Relaxed crystal structures

Gd2CoSn6 (Cmmm), relaxed in r2SCAN:
{"group": "Cmmm", "cell": {"a": 4.322, "b": 23.072, "c": 4.417}, "sites": [["Gd", "4i", 0, 0.1748, 0], ["Co", "2c", 0.5, 0, 0.5], ["Sn", "4i", 0, 0.4347, 0], ["Sn", "4j", 0, 0.0665, 0.5], ["Sn", "4j", 0, 0.2926, 0.5]]}

Y2CoSn6 (Cmmm), relaxed in r2SCAN:
{"group": "Cmmm", "cell": {"a": 4.303, "b": 22.967, "c": 4.398}, "sites": [["Y", "4i", 0, 0.1755, 0], ["Co", "2c", 0.5, 0, 0.5], ["Sn", "4i", 0, 0.434, 0], ["Sn", "4j", 0, 0.067, 0.5], ["Sn", "4j", 0, 0.2933, 0.5]]}

CrPt6Al (P4/mmm), relaxed in r2SCAN:
{"group": "P4/mmm", "cell": {"a": 3.897, "c": 7.786}, "sites": [["Cr", "1a", 0, 0, 0], ["Pt", "1c", 0.5, 0.5, 0], ["Pt", "1d", 0.5, 0.5, 0.5], ["Pt", "4i", 0, 0.5, 0.2518], ["Al", "1b", 0, 0, 0.5]]}

Fe2Be3B (R-3m), relaxed in r2SCAN:
{"group": "R-3m", "cell": {"a": 4.115, "c": 9.92}, "sites": [["Fe", "6c", 0, 0, 0.3737], ["Be", "9d", 0.5, 0, 0.5], ["B", "3a", 0, 0, 0]]}

Cr3MnAl2 (P4mm), relaxed in r2SCAN:
{"group": "P4mm", "cell": {"a": 3.049, "c": 8.81}, "sites": [["Cr", "1a", 0, 0, 0], ["Cr", "1a", 0, 0, 0.348], ["Cr", "1b", 0.5, 0.5, 0.4979], ["Mn", "1b", 0.5, 0.5, 0.8444], ["Al", "1a", 0, 0, 0.6728], ["Al", "1b", 0.5, 0.5, 0.1743]]}

V2Al (I4/mmm), relaxed in r2SCAN:
{"group": "I4/mmm", "cell": {"a": 3.121, "c": 8.696}, "sites": [["Al", "2a", 0, 0, 0], ["V", "4e", 0, 0, 0.3182]]}

Cr3MnAl2 (P4/mmm), relaxed in r2SCAN:
{"group": "P4/mmm", "cell": {"a": 3.016, "c": 8.792}, "sites": [["Mn", "1a", 0, 0, 0], ["Al", "2h", 0.5, 0.5, 0.1673], ["Cr", "2g", 0, 0, 0.3388], ["Cr", "1d", 0.5, 0.5, 0.5]]}

Ta2MnAl3 (R-3m), relaxed in r2SCAN:
{"group": "R-3m", "cell": {"a": 5.083, "c": 12.246}, "sites": [["Ta", "6c", 0, 0, 0.3752], ["Mn", "3a", 0, 0, 0], ["Al", "9d", 0.5, 0, 0.5]]}

Ta2MnAl3 (P63/mmc), relaxed in r2SCAN:
{"group": "P6_3/mmc", "cell": {"a": 5.084, "c": 8.16}, "sites": [["Ta", "4f", "1/3", "2/3", 0.0605], ["Mn", "2a", 0, 0, 0], ["Al", "6h", 0.8316, 0.6632, 0.25]]}
